Relaxed structures: Pa-3 PtAs2(100) on P63/mmc InGaO3(11-20)

2 cells of PtAs2(100) on 1 of InGaO3(11-20), with [010] along [1-100]; the film is strained by +0.3% and −4.0% in the plane and +1.4% along its normal. The learned potential PET-MAD placed the film on the substrate, for up to three pairs of terminations. DFT then relaxed up to 6 Å on each side of the interface, with the rest of the substrate held and the rest of the film rigid, and the same atoms of each slab alone.

The interface (64 As, 22 Ga, 22 In, 66 O and 32 Pt atoms), relaxed in r2SCAN+rVV10:
206
Lattice="5.753 0 0 0 12.0271 0 0 0 56" pbc="T T F"
O 3.847 4.84 7.428
O 1.907 10.853 7.431
O 4.141 1.071 7.476
O 0.245 3.335 7.535
O 1.613 7.084 7.476
O 5.511 9.346 7.533
In 0.028 5.654 7.632
In 5.726 11.667 7.632
Ga 4.187 2.96 7.709
Ga 1.568 8.974 7.708
In 2.872 0.064 9.052
O 0.965 1.006 9.072
In 2.881 6.08 9.051
O 4.788 7.021 9.071
O 2.98 2.9 9.177
Ga 1.085 2.981 9.164
O 2.774 8.911 9.177
Ga 4.669 8.995 9.162
O 1.109 4.961 9.337
O 4.646 10.973 9.336
In 5.741 0.053 10.843
O 3.823 1.057 10.847
O 0.05 2.939 10.797
O 3.876 4.973 10.793
In 0.012 6.068 10.843
O 1.93 7.071 10.847
O 5.703 8.95 10.797
O 1.877 10.986 10.793
Ga 3.882 3.018 10.858
Ga 1.872 9.032 10.858
In 2.877 0 12.48
O 0.959 1.052 12.48
Ga 0.959 3.007 12.48
O 2.877 3.007 12.48
O 0.959 4.962 12.48
In 2.877 6.014 12.48
O 4.794 7.065 12.48
O 2.877 9.02 12.48
Ga 4.794 9.02 12.48
O 4.794 10.976 12.48
In 0 0 14.141
O 3.835 1.052 14.141
O 0 3.007 14.141
Ga 3.835 3.007 14.141
O 3.835 4.962 14.141
In 0 6.014 14.141
O 1.918 7.065 14.141
O 0 9.02 14.141
Ga 1.918 9.02 14.141
O 1.918 10.976 14.141
In 2.877 0 15.801
O 0.959 1.052 15.801
Ga 0.959 3.007 15.801
O 2.877 3.007 15.801
O 0.959 4.962 15.801
In 2.877 6.014 15.801
O 4.794 7.065 15.801
O 2.877 9.02 15.801
Ga 4.794 9.02 15.801
O 4.794 10.976 15.801
In 0 0 17.462
O 3.835 1.052 17.462
O 0 3.007 17.462
Ga 3.835 3.007 17.462
O 3.835 4.962 17.462
In 0 6.014 17.462
O 1.918 7.065 17.462
O 0 9.02 17.462
Ga 1.918 9.02 17.462
O 1.918 10.976 17.462
In 2.877 0 19.123
O 0.959 1.052 19.123
Ga 0.959 3.007 19.123
O 2.877 3.007 19.123
O 0.959 4.962 19.123
In 2.877 6.014 19.123
O 4.794 7.065 19.123
O 2.877 9.02 19.123
Ga 4.794 9.02 19.123
O 4.794 10.976 19.123
O 1.858 7.058 20.703
O 1.924 11.009 20.724
O 3.842 1.065 20.795
Ga 3.812 3.024 20.795
O 5.722 3.048 20.773
In 0.014 5.956 20.786
O 0.035 9.067 20.77
Ga 1.937 9.057 20.764
In 5.752 12.003 20.782
O 3.802 4.992 20.869
O 3.033 8.834 22.273
In 2.868 0.016 22.414
O 2.819 2.888 22.448
In 2.945 6.346 22.395
Ga 4.862 9.048 22.43
O 4.776 10.995 22.446
O 0.862 1.097 22.498
Ga 0.856 2.983 22.471
O 0.987 4.877 22.504
O 4.983 7.07 22.479
O 1.685 10.69 23.446
O 1.868 7.238 23.908
In 0.195 5.997 24.08
Ga 2.026 9.046 24.14
In 0.13 11.863 24.094
O 5.334 3.03 24.183
Ga 3.343 3.228 24.176
O 3.653 5.22 24.171
O 5.572 9.119 24.274
O 3.481 0.648 24.371
As 5.015 8.669 25.918
As 3.538 11.775 25.931
As 5.202 2.633 26.004
As 3.568 5.596 25.994
Pt 2.84 9.472 26.473
Pt 0.002 0.404 26.645
Pt 2.95 3.399 26.625
Pt 5.707 6.438 26.624
As 2.18 7.208 27.195
As 2.224 1.151 27.316
As 0.73 4.185 27.279
As 0.638 10.152 27.256
As 3.542 4.168 28.947
As 5.106 7.198 28.937
As 3.531 10.201 28.88
As 5.119 1.163 28.951
Pt 2.886 0.461 29.633
Pt 0.023 3.473 29.623
Pt 2.877 6.488 29.596
Pt 0.011 9.486 29.616
As 2.242 2.748 30.349
As 0.656 5.769 30.334
As 2.251 8.781 30.316
As 0.661 11.766 30.348
As 5.119 2.769 31.918
As 3.533 5.777 31.915
As 5.119 8.782 31.918
As 3.533 11.791 31.915
Pt 0.011 0.463 32.642
Pt 2.886 3.471 32.641
Pt 0.011 6.477 32.642
Pt 2.886 9.485 32.641
As 2.244 1.163 33.363
As 0.653 4.169 33.364
As 2.244 7.177 33.363
As 0.653 10.182 33.364
As 5.119 1.165 34.956
As 3.528 4.171 34.956
As 5.119 7.179 34.956
As 3.528 10.184 34.956
Pt 2.887 0.464 35.679
Pt 0.007 3.471 35.68
Pt 2.887 6.478 35.679
Pt 0.007 9.485 35.68
As 2.241 2.772 36.405
As 0.655 5.779 36.404
As 2.241 8.785 36.405
As 0.655 11.792 36.404
As 5.119 2.769 37.996
As 3.533 5.777 37.994
As 5.119 8.782 37.996
As 3.533 11.791 37.994
Pt 0.011 0.463 38.721
Pt 2.886 3.471 38.72
Pt 0.011 6.477 38.721
Pt 2.886 9.485 38.72
As 2.244 1.163 39.442
As 0.653 4.169 39.443
As 2.244 7.177 39.442
As 0.653 10.182 39.443
As 5.119 1.165 41.034
As 3.528 4.171 41.035
As 5.119 7.179 41.034
As 3.528 10.184 41.035
Pt 2.887 0.464 41.758
Pt 0.007 3.471 41.758
Pt 2.887 6.478 41.758
Pt 0.007 9.485 41.758
As 2.241 2.772 42.483
As 0.655 5.779 42.483
As 2.241 8.785 42.483
As 0.655 11.792 42.483
As 5.111 2.761 44.077
As 3.54 5.768 44.075
As 5.111 8.775 44.077
As 3.54 11.781 44.075
Pt 0.01 0.483 44.795
Pt 2.886 3.49 44.795
Pt 0.01 6.497 44.795
Pt 2.886 9.504 44.795
As 2.251 1.199 45.482
As 0.644 4.206 45.484
As 2.251 7.213 45.482
As 0.644 10.22 45.484
As 5.137 1.151 47.198
As 3.509 4.157 47.202
As 5.137 7.164 47.198
As 3.509 10.171 47.202
Pt 2.83 0.467 47.701
Pt 0.061 3.472 47.704
Pt 2.83 6.48 47.701
Pt 0.061 9.486 47.704
As 2.2 2.658 48.567
As 0.691 5.665 48.569
As 2.2 8.671 48.567
As 0.691 11.678 48.569

The strained slab of Pa-3 PtAs2(100) alone (64 As and 32 Pt atoms), relaxed in r2SCAN+rVV10:
96
Lattice="5.753 0 0 0 12.0271 0 0 0 35.84" pbc="T T F"
As 5.136 2.564 6.535
As 3.598 5.571 6.535
As 5.136 8.577 6.535
As 3.598 11.584 6.535
Pt 5.749 0.383 7.453
Pt 2.985 3.39 7.453
Pt 5.749 6.397 7.453
Pt 2.985 9.403 7.453
As 2.309 1.062 7.945
As 0.672 4.069 7.945
As 2.309 7.076 7.945
As 0.672 10.083 7.945
As 5.169 1.216 9.624
As 3.566 4.222 9.624
As 5.169 7.229 9.624
As 3.566 10.236 9.624
Pt 2.925 0.482 10.321
Pt 0.058 3.489 10.322
Pt 2.925 6.496 10.321
Pt 0.058 9.502 10.322
As 2.282 2.772 11.047
As 0.7 5.779 11.047
As 2.282 8.786 11.047
As 0.7 11.793 11.047
As 5.161 2.779 12.638
As 3.575 5.787 12.636
As 5.161 8.792 12.638
As 3.575 11.801 12.636
Pt 0.053 0.473 13.362
Pt 2.928 3.481 13.361
Pt 0.053 6.487 13.362
Pt 2.928 9.495 13.361
As 2.286 1.173 14.084
As 0.695 4.179 14.085
As 2.286 7.187 14.084
As 0.695 10.192 14.085
As 5.161 1.175 15.676
As 3.57 4.181 15.676
As 5.161 7.189 15.676
As 3.57 10.194 15.676
Pt 2.929 0.474 16.399
Pt 0.05 3.481 16.4
Pt 2.929 6.487 16.399
Pt 0.05 9.495 16.4
As 2.283 2.782 17.125
As 0.697 5.788 17.125
As 2.283 8.795 17.125
As 0.697 11.802 17.125
As 5.161 2.779 18.717
As 3.575 5.787 18.715
As 5.161 8.792 18.717
As 3.575 11.801 18.715
Pt 0.053 0.473 19.441
Pt 2.928 3.481 19.44
Pt 0.053 6.487 19.441
Pt 2.928 9.495 19.44
As 2.286 1.173 20.162
As 0.695 4.179 20.164
As 2.286 7.187 20.162
As 0.695 10.192 20.164
As 5.161 1.175 21.755
As 3.57 4.181 21.755
As 5.161 7.189 21.755
As 3.57 10.194 21.755
Pt 2.929 0.474 22.478
Pt 0.05 3.481 22.479
Pt 2.929 6.487 22.478
Pt 0.05 9.495 22.479
As 2.283 2.782 23.204
As 0.697 5.788 23.204
As 2.283 8.795 23.204
As 0.697 11.802 23.204
As 5.153 2.771 24.797
As 3.582 5.778 24.796
As 5.153 8.785 24.797
As 3.582 11.791 24.796
Pt 0.052 0.493 25.515
Pt 2.928 3.5 25.515
Pt 0.052 6.506 25.515
Pt 2.928 9.514 25.515
As 2.292 1.209 26.202
As 0.686 4.216 26.204
As 2.292 7.223 26.202
As 0.686 10.23 26.204
As 5.179 1.161 27.919
As 3.551 4.167 27.923
As 5.179 7.174 27.919
As 3.551 10.181 27.923
Pt 2.872 0.477 28.421
Pt 0.103 3.482 28.424
Pt 2.872 6.49 28.421
Pt 0.103 9.496 28.424
As 2.242 2.668 29.287
As 0.733 5.675 29.289
As 2.242 8.681 29.287
As 0.733 11.688 29.289
